Relaxed structures from a DFT study of CHCHC adsorbed on Si-terminated PtSi(011) (axes b < a < c)

They can include metastable forms and reference structures, such as a clean host or a free molecule. Learned potentials proposed many of the starting structures, and made any amorphous part.

A slab (C3H2Pt48Si48), relaxed in rev-vdW-DF2 with the first 48 atoms held:
101
Lattice="13.2958 0 0 -5.9615 11.8844 0 0 0 25" pbc="T T F"
Si 6.135 1.099 6
Si 12.101 1.52 6
Si 1.321 4.07 6
Si 7.286 4.491 6
Si -3.494 7.041 6
Si 2.472 7.462 6
Si 4.988 10.012 6
Si -2.342 10.433 6
Pt 3.877 0.831 6.859
Pt 8.06 2.352 6.859
Pt -0.938 3.802 6.859
Pt 3.245 5.323 6.859
Pt 7.544 6.773 6.859
Pt -1.569 8.294 6.859
Pt 2.729 9.744 6.859
Pt 6.912 11.265 6.859
Pt 10.164 0.376 7.21
Pt 1.167 1.826 7.21
Pt 5.35 3.347 7.21
Pt 9.648 4.797 7.21
Pt 0.535 6.318 7.21
Pt 4.834 7.768 7.21
Pt -4.279 9.289 7.21
Pt 0.019 10.739 7.21
Si 7.906 0.108 8.069
Si 10.422 2.658 8.069
Si 3.091 3.079 8.069
Si 5.607 5.629 8.069
Si -1.723 6.051 8.069
Si 0.793 8.601 8.069
Si 6.758 9.022 8.069
Si -4.021 11.572 8.069
Si 4.608 0.151 9.099
Si 7.124 2.701 9.099
Si -0.206 3.122 9.099
Si 2.31 5.672 9.099
Si 8.275 6.093 9.099
Si -2.505 8.643 9.099
Si 3.461 9.065 9.099
Si 5.977 11.615 9.099
Pt 0.567 0.984 9.958
Pt 4.866 2.433 9.958
Pt 9.049 3.955 9.958
Pt 0.051 5.405 9.958
Pt 4.234 6.926 9.958
Pt 8.533 8.376 9.958
Pt -0.58 9.897 9.958
Pt 3.719 11.347 9.958
Pt 6.928 0.464 10.317
Pt 11.176 1.965 10.273
Pt 2.142 3.447 10.271
Pt 6.36 4.944 10.267
Pt -2.675 6.415 10.263
Pt 1.542 7.898 10.266
Pt 5.808 9.387 10.258
Pt -3.271 10.878 10.254
Si 2.847 1.299 11.119
Si 8.937 1.655 11.11
Si -1.965 4.274 11.12
Si 4.13 4.608 11.124
Si 6.512 7.245 11.118
Si -0.686 7.572 11.117
Si 1.724 10.213 11.056
Si 7.798 10.554 11.122
Si -0.42 1.227 12.29
Si 5.566 1.642 12.283
Si 8.07 4.231 12.28
Si 0.717 4.614 12.296
Si 3.236 7.15 12.273
Si 9.199 7.605 12.282
Si -1.567 10.146 12.275
Si 4.396 10.558 12.295
Pt 1.561 2.433 13.048
Pt 5.735 3.956 13.032
Pt 10.043 5.436 13.041
Pt 5.224 8.369 13.041
Pt 10.532 0.973 13.07
Pt 0.9 6.903 13.109
Pt 2.449 9.323 13.087
Pt -3.896 9.905 13.051
Pt 0.46 11.364 13.127
Pt 3.606 0.428 13.181
Pt 7.867 1.972 13.201
Pt -1.242 3.383 13.192
Pt 3.028 4.878 13.211
Pt 7.253 6.378 13.199
Pt -1.784 7.856 13.219
Pt 6.698 10.823 13.207
Si 0.143 9.015 14.127
Si 2.692 11.714 14.134
Si 1.317 0.181 14.162
Si 3.837 2.72 14.16
Si 9.791 3.179 14.178
Si -1.009 5.655 14.177
Si 4.974 6.114 14.156
Si 7.487 8.665 14.167
C 0.234 10.529 15.108
C 2.388 11.439 15.919
C 1.176 10.813 16.125
H 3.088 11.622 16.737
H 0.918 10.446 17.13

A slab (C3H2Pt48Si48), relaxed in rev-vdW-DF2 with the first 48 atoms held:
101
Lattice="13.2958 0 0 -5.9615 11.8844 0 0 0 25" pbc="T T F"
Si 6.135 1.099 6
Si 12.101 1.52 6
Si 1.321 4.07 6
Si 7.286 4.491 6
Si -3.494 7.041 6
Si 2.472 7.462 6
Si 4.988 10.012 6
Si -2.342 10.433 6
Pt 3.877 0.831 6.859
Pt 8.06 2.352 6.859
Pt -0.938 3.802 6.859
Pt 3.245 5.323 6.859
Pt 7.544 6.773 6.859
Pt -1.569 8.294 6.859
Pt 2.729 9.744 6.859
Pt 6.912 11.265 6.859
Pt 10.164 0.376 7.21
Pt 1.167 1.826 7.21
Pt 5.35 3.347 7.21
Pt 9.648 4.797 7.21
Pt 0.535 6.318 7.21
Pt 4.834 7.768 7.21
Pt -4.279 9.289 7.21
Pt 0.019 10.739 7.21
Si 7.906 0.108 8.069
Si 10.422 2.658 8.069
Si 3.091 3.079 8.069
Si 5.607 5.629 8.069
Si -1.723 6.051 8.069
Si 0.793 8.601 8.069
Si 6.758 9.022 8.069
Si -4.021 11.572 8.069
Si 4.608 0.151 9.099
Si 7.124 2.701 9.099
Si -0.206 3.122 9.099
Si 2.31 5.672 9.099
Si 8.275 6.093 9.099
Si -2.505 8.643 9.099
Si 3.461 9.065 9.099
Si 5.977 11.615 9.099
Pt 0.567 0.984 9.958
Pt 4.866 2.433 9.958
Pt 9.049 3.955 9.958
Pt 0.051 5.405 9.958
Pt 4.234 6.926 9.958
Pt 8.533 8.376 9.958
Pt -0.58 9.897 9.958
Pt 3.719 11.347 9.958
Pt 6.963 0.468 10.255
Pt 11.168 1.969 10.265
Pt 2.139 3.444 10.267
Pt 6.358 4.939 10.261
Pt -2.681 6.412 10.265
Pt 1.544 7.899 10.251
Pt 5.804 9.38 10.263
Pt -3.268 10.884 10.265
Si 2.843 1.302 11.122
Si 8.909 1.683 11.107
Si -1.951 4.273 11.112
Si 4.131 4.608 11.123
Si 6.513 7.238 11.124
Si -0.688 7.583 11.123
Si 1.726 10.189 11.118
Si 7.797 10.551 11.122
Si -0.44 1.223 12.281
Si 5.543 1.638 12.269
Si 8.041 4.183 12.297
Si 0.723 4.627 12.287
Si 3.241 7.162 12.297
Si 9.195 7.594 12.283
Si -1.591 10.12 12.294
Si 4.421 10.527 12.271
Pt 10.53 0.949 12.966
Pt 1.533 2.431 13.04
Pt 5.732 3.942 13.039
Pt 10.022 5.399 13.039
Pt 0.922 6.932 13.035
Pt 0.417 11.314 12.959
Pt 5.221 8.357 13.059
Pt -3.905 9.897 13.051
Pt 3.583 0.419 13.194
Pt -1.228 3.41 13.208
Pt 3.022 4.861 13.201
Pt 7.247 6.366 13.205
Pt -1.8 7.835 13.207
Pt 6.706 10.811 13.209
Pt 7.868 1.903 13.282
Pt 2.456 9.339 13.265
Si 9.807 3.207 14.136
Si 0.146 9.087 14.149
Si 1.306 0.182 14.169
Si 3.817 2.703 14.155
Si -0.993 5.695 14.155
Si 4.965 6.091 14.172
Si 7.497 8.656 14.177
Si 2.687 11.569 14.182
C 8.267 1.086 15.244
C 9.498 3.052 15.95
C 8.835 1.885 16.257
H 9.985 3.654 16.721
H 8.82 1.5 17.287

A slab (C3H2Pt48Si48), relaxed in rev-vdW-DF2 with the first 48 atoms held:
101
Lattice="13.2958 0 0 -5.9615 11.8844 0 0 0 25" pbc="T T F"
Si 6.135 1.099 6
Si 12.101 1.52 6
Si 1.321 4.07 6
Si 7.286 4.491 6
Si -3.494 7.041 6
Si 2.472 7.462 6
Si 4.988 10.012 6
Si -2.342 10.433 6
Pt 3.877 0.831 6.859
Pt 8.06 2.352 6.859
Pt -0.938 3.802 6.859
Pt 3.245 5.323 6.859
Pt 7.544 6.773 6.859
Pt -1.569 8.294 6.859
Pt 2.729 9.744 6.859
Pt 6.912 11.265 6.859
Pt 10.164 0.376 7.21
Pt 1.167 1.826 7.21
Pt 5.35 3.347 7.21
Pt 9.648 4.797 7.21
Pt 0.535 6.318 7.21
Pt 4.834 7.768 7.21
Pt -4.279 9.289 7.21
Pt 0.019 10.739 7.21
Si 7.906 0.108 8.069
Si 10.422 2.658 8.069
Si 3.091 3.079 8.069
Si 5.607 5.629 8.069
Si -1.723 6.051 8.069
Si 0.793 8.601 8.069
Si 6.758 9.022 8.069
Si -4.021 11.572 8.069
Si 4.608 0.151 9.099
Si 7.124 2.701 9.099
Si -0.206 3.122 9.099
Si 2.31 5.672 9.099
Si 8.275 6.093 9.099
Si -2.505 8.643 9.099
Si 3.461 9.065 9.099
Si 5.977 11.615 9.099
Pt 0.567 0.984 9.958
Pt 4.866 2.433 9.958
Pt 9.049 3.955 9.958
Pt 0.051 5.405 9.958
Pt 4.234 6.926 9.958
Pt 8.533 8.376 9.958
Pt -0.58 9.897 9.958
Pt 3.719 11.347 9.958
Pt -3.256 10.899 10.227
Pt 6.942 0.468 10.276
Pt 11.166 1.969 10.254
Pt 2.148 3.418 10.292
Pt 6.358 4.942 10.269
Pt -2.683 6.419 10.258
Pt 1.554 7.914 10.267
Pt 5.801 9.375 10.267
Si 8.928 1.648 11.11
Si -1.98 4.278 11.108
Si 4.126 4.608 11.125
Si 6.5 7.234 11.145
Si -0.671 7.564 11.116
Si 1.702 10.213 11.13
Si 7.74 10.622 11.06
Si 2.873 1.281 11.227
Si -0.471 1.251 12.237
Si -1.541 10.106 12.228
Si 5.488 1.598 12.311
Si 8.029 4.206 12.293
Si 0.725 4.609 12.291
Si 3.279 7.165 12.31
Si 9.217 7.559 12.295
Si 4.385 10.539 12.285
Pt -3.927 9.919 12.801
Pt 10.491 0.993 13.013
Pt 5.71 3.927 13.042
Pt 0.945 6.913 13.048
Pt 1.524 2.408 13.096
Pt 10.014 5.391 13.057
Pt 5.246 8.361 13.135
Pt 0.4 11.309 13.069
Pt 7.805 1.904 13.187
Pt -1.265 3.409 13.182
Pt 3.03 4.872 13.218
Pt 7.262 6.397 13.249
Pt -1.774 7.82 13.184
Pt 2.454 9.334 13.21
Pt 6.657 10.867 13.183
Pt 3.605 0.354 13.366
Si 3.787 2.688 14.144
Si 7.595 8.768 14.13
Si 2.675 11.64 14.146
Si 9.751 3.137 14.175
Si -0.984 5.676 14.167
Si 4.982 6.103 14.182
Si 0.156 9.052 14.16
Si 0.986 0.366 14.35
C -3.629 10.965 14.649
C 8.548 9.02 15.722
C -3.848 10.058 15.76
H 8.338 8.465 16.641
H -3.374 10.317 16.718
